Relaxed structures from a DFT study of HF adsorbed on bare monoclinic ZrO2(-111)

They can include metastable forms and reference structures, such as a clean host or a free molecule. Learned potentials proposed many of the starting structures, and made any amorphous part.

A slab (FHO72Zr36), relaxed in r2SCAN+rVV10 with the first 36 atoms held:
110
Lattice="11.9703 0 0 -4.9808 11.1149 0 0 0 26" pbc="T T F"
O 8.003 3.232 5
O 2.352 6.937 5
O -3.298 10.642 5
O 10.682 0.442 5.446
O 5.032 4.147 5.446
O -0.619 7.852 5.446
O 4.436 0.532 5.537
O -1.214 4.237 5.537
O 5.106 7.942 5.537
O 8.232 0.659 5.926
Zr 9.528 2.347 5.899
O 2.582 4.364 5.926
Zr 3.877 6.052 5.899
O -3.069 8.069 5.926
Zr -1.773 9.757 5.899
O 1.8 2.027 6.142
O 8.12 5.732 6.142
O 2.47 9.437 6.142
Zr 3.832 2.599 6.155
Zr -1.819 6.304 6.155
Zr 4.501 10.009 6.155
Zr 6.307 0.128 6.431
Zr 0.589 0.353 6.428
Zr 0.657 3.833 6.431
Zr 6.909 4.058 6.428
Zr 6.976 7.538 6.431
Zr 1.258 7.763 6.428
O 5.876 2.143 6.948
O 0.226 5.848 6.948
O 6.546 9.553 6.948
O -0.562 2.257 7.149
O 5.758 5.962 7.149
O 0.108 9.667 7.149
O 8.593 3.098 7.498
O 2.943 6.803 7.498
O -2.708 10.508 7.498
O 3.768 2.958 8.141
O -1.885 6.643 8.131
O 4.442 10.352 8.144
O 6.695 0.207 8.516
O 1.039 3.897 8.513
O 7.356 7.629 8.505
O 0.25 0.307 8.734
O 6.561 4.005 8.734
O 0.914 7.718 8.733
Zr 5.533 2.073 9.05
Zr -0.09 5.771 9.059
Zr 6.202 9.471 9.052
O 4.257 0.472 9.214
O 4.917 7.883 9.234
Zr -0.284 2.282 9.297
O -1.383 4.17 9.275
Zr 6.05 5.999 9.286
Zr 0.398 9.696 9.293
Zr 8.611 3.6 9.503
Zr 2.952 7.284 9.544
Zr -2.678 11.005 9.491
O 9.721 1.716 9.561
O 4.107 5.426 9.604
O -1.57 9.148 9.573
Zr -2.852 7.542 9.744
Zr 8.448 0.119 9.764
Zr 2.796 3.864 9.775
O 1.791 1.888 10.092
O 8.108 5.591 10.062
O 2.454 9.284 10.093
O 7.295 1.975 10.303
O 1.657 5.678 10.271
O -4.003 9.394 10.298
O -1.085 6.728 10.614
O 4.562 2.948 10.667
O 5.262 10.387 10.677
O 6.102 6.538 11.295
O 0.408 10.168 11.326
O -0.3 2.59 11.363
O 8.924 3.623 11.641
O -2.407 11.063 11.641
O 3.212 7.317 11.718
O 8.117 0.035 11.866
O 2.44 3.733 11.88
O -3.172 7.46 11.854
Zr 1.52 1.762 12.279
Zr 7.679 2.038 12.384
Zr 7.742 5.556 12.378
Zr 2.106 9.206 12.384
Zr -3.611 9.475 12.386
O -0.024 5.146 12.499
Zr 4.533 3.303 12.647
O 6.575 3.856 12.634
Zr 2.024 5.723 12.554
Zr -1.14 6.969 12.603
O 0.856 7.535 12.72
Zr 5.195 10.709 12.662
O 0.265 0.193 12.793
Zr -1.276 3.575 12.816
O 5.776 1.52 12.913
Zr 5.134 7.243 12.889
O 6.438 8.957 12.857
Zr -0.5 10.928 12.936
O 4.103 5.313 13.126
O 9.559 1.668 13.287
O -1.752 9.096 13.267
O 3.305 1.726 13.358
O -2.351 5.433 13.369
O 3.997 9.161 13.35
O 6.685 6.39 13.799
O 1.023 10.055 13.818
O 0.415 2.785 13.901
H 0.922 3.486 14.348
F 1.753 5.251 14.46

A slab (FHO72Zr36), relaxed in r2SCAN+rVV10 with the first 36 atoms held:
110
Lattice="11.9703 0 0 -4.9808 11.1149 0 0 0 26" pbc="T T F"
O 8.003 3.232 5
O 2.352 6.937 5
O -3.298 10.642 5
O 10.682 0.442 5.446
O 5.032 4.147 5.446
O -0.619 7.852 5.446
O 4.436 0.532 5.537
O -1.214 4.237 5.537
O 5.106 7.942 5.537
O 8.232 0.659 5.926
Zr 9.528 2.347 5.899
O 2.582 4.364 5.926
Zr 3.877 6.052 5.899
O -3.069 8.069 5.926
Zr -1.773 9.757 5.899
O 1.8 2.027 6.142
O 8.12 5.732 6.142
O 2.47 9.437 6.142
Zr 3.832 2.599 6.155
Zr -1.819 6.304 6.155
Zr 4.501 10.009 6.155
Zr 6.307 0.128 6.431
Zr 0.589 0.353 6.428
Zr 0.657 3.833 6.431
Zr 6.909 4.058 6.428
Zr 6.976 7.538 6.431
Zr 1.258 7.763 6.428
O 5.876 2.143 6.948
O 0.226 5.848 6.948
O 6.546 9.553 6.948
O -0.562 2.257 7.149
O 5.758 5.962 7.149
O 0.108 9.667 7.149
O 8.593 3.098 7.498
O 2.943 6.803 7.498
O -2.708 10.508 7.498
O 3.774 2.948 8.141
O -1.868 6.669 8.136
O 4.437 10.382 8.144
O 6.704 0.214 8.519
O 1.045 3.914 8.511
O 7.359 7.628 8.511
O 0.249 0.316 8.733
O 6.554 3.999 8.741
O 0.919 7.719 8.745
Zr -0.107 5.774 9.048
Zr 5.555 2.056 9.053
Zr 6.181 9.502 9.082
O 4.252 0.472 9.192
O -1.403 4.185 9.196
O 4.911 7.877 9.192
Zr -0.29 2.295 9.291
Zr 6.045 6.005 9.279
Zr 0.409 9.713 9.292
Zr 8.605 3.612 9.499
Zr 2.967 7.314 9.523
Zr -2.675 11 9.491
O 9.741 1.746 9.616
O 4.086 5.422 9.598
O -1.548 9.132 9.604
Zr 2.81 3.841 9.747
Zr -2.856 7.54 9.744
Zr 8.5 0.107 9.826
O 8.09 5.609 10.041
O 1.778 1.882 10.081
O 2.454 9.306 10.104
O 7.303 1.968 10.318
O 1.639 5.672 10.298
O -3.987 9.395 10.282
O 4.553 2.926 10.677
O -1.089 6.635 10.675
O 5.229 10.351 10.679
O -0.234 2.832 11.328
O 6.054 6.511 11.297
O 0.431 10.245 11.312
O 8.893 3.696 11.62
O 3.239 7.318 11.646
O -2.378 11.071 11.639
O -3.195 7.467 11.843
O 2.446 3.74 11.86
O 8.153 0.067 11.969
Zr 1.502 1.771 12.251
Zr 7.661 2.095 12.392
Zr 7.722 5.579 12.355
Zr 2.017 5.754 12.379
Zr 2.117 9.241 12.384
Zr -3.637 9.479 12.355
O 0.247 0.193 12.564
O 6.52 3.89 12.62
Zr -1.142 7.02 12.648
O 0.879 7.566 12.642
Zr 4.498 3.306 12.657
Zr -1.309 3.605 12.828
O 6.432 8.931 12.841
O 5.746 1.554 12.949
O 0.112 5.204 12.94
Zr 5.111 7.261 12.904
Zr 5.185 10.702 12.907
Zr -0.501 10.954 12.921
O -1.747 9.071 13.243
O 9.507 1.878 13.302
O 3.891 5.349 13.267
O -2.354 5.468 13.333
O 3.273 1.744 13.354
O 3.954 9.065 13.369
O 6.645 6.37 13.796
O 1 10.05 13.811
O 0.266 2.572 13.906
H -0.058 1.835 14.446
F 5.655 10.971 14.777

A slab (FHO72Zr36), relaxed in r2SCAN+rVV10 with the first 36 atoms held:
110
Lattice="11.9703 0 0 -4.9808 11.1149 0 0 0 26" pbc="T T F"
O 8.003 3.232 5
O 2.352 6.937 5
O -3.298 10.642 5
O 10.682 0.442 5.446
O 5.032 4.147 5.446
O -0.619 7.852 5.446
O 4.436 0.532 5.537
O -1.214 4.237 5.537
O 5.106 7.942 5.537
O 8.232 0.659 5.926
Zr 9.528 2.347 5.899
O 2.582 4.364 5.926
Zr 3.877 6.052 5.899
O -3.069 8.069 5.926
Zr -1.773 9.757 5.899
O 1.8 2.027 6.142
O 8.12 5.732 6.142
O 2.47 9.437 6.142
Zr 3.832 2.599 6.155
Zr -1.819 6.304 6.155
Zr 4.501 10.009 6.155
Zr 6.307 0.128 6.431
Zr 0.589 0.353 6.428
Zr 0.657 3.833 6.431
Zr 6.909 4.058 6.428
Zr 6.976 7.538 6.431
Zr 1.258 7.763 6.428
O 5.876 2.143 6.948
O 0.226 5.848 6.948
O 6.546 9.553 6.948
O -0.562 2.257 7.149
O 5.758 5.962 7.149
O 0.108 9.667 7.149
O 8.593 3.098 7.498
O 2.943 6.803 7.498
O -2.708 10.508 7.498
O 3.777 2.966 8.137
O -1.879 6.669 8.144
O 4.452 10.393 8.126
O 6.694 0.222 8.508
O 1.046 3.919 8.512
O 7.372 7.624 8.512
O 0.241 0.312 8.738
O 6.567 4.018 8.732
O 0.912 7.718 8.742
Zr 5.538 2.068 9.047
Zr -0.113 5.783 9.045
Zr 6.228 9.475 9.054
O 4.25 0.475 9.187
O -1.402 4.175 9.187
O 4.917 7.88 9.152
Zr -0.279 2.297 9.303
Zr 6.045 6.008 9.285
Zr 0.391 9.714 9.301
Zr 8.615 3.623 9.506
Zr 2.972 7.326 9.515
Zr -2.692 10.993 9.505
O 9.757 1.726 9.65
O 4.098 5.433 9.62
O -1.55 9.131 9.602
Zr 8.447 0.126 9.738
Zr 2.805 3.849 9.75
Zr -2.862 7.561 9.791
O 1.793 1.888 10.078
O 8.097 5.606 10.086
O 2.444 9.313 10.068
O 7.302 1.998 10.292
O 1.651 5.686 10.296
O -3.995 9.398 10.298
O 5.158 10.267 10.633
O 4.57 2.946 10.66
O -1.09 6.635 10.673
O -0.181 2.916 11.324
O 6.087 6.597 11.293
O 0.443 10.265 11.32
O 8.952 3.657 11.643
O 3.276 7.353 11.642
O -2.34 11.075 11.622
O 8.136 0.086 11.859
O 2.471 3.744 11.858
O -3.186 7.507 11.898
O 0.123 0.284 12.226
Zr 1.555 1.751 12.264
Zr 7.688 2.08 12.37
Zr 7.757 5.609 12.374
Zr 2.053 5.764 12.372
Zr 2.116 9.262 12.371
Zr -3.579 9.555 12.502
Zr 4.544 3.33 12.635
O 6.568 3.912 12.588
Zr -1.103 7.019 12.645
O 0.93 7.561 12.638
Zr 5.192 10.745 12.584
Zr -1.247 3.602 12.83
O 5.807 1.571 12.942
Zr 5.137 7.317 12.892
O 6.45 9.041 12.934
O 0.153 5.197 12.96
Zr -0.512 10.945 12.955
O -1.551 9.001 13.143
O 3.93 5.382 13.25
O 9.597 1.723 13.276
O 3.361 1.78 13.313
O -2.328 5.446 13.338
O 3.988 9.172 13.333
O 6.656 6.411 13.797
O 1.05 10.084 13.815
O 0.364 2.582 13.899
F -3.218 10.774 14.112
H 0.238 1.937 14.603
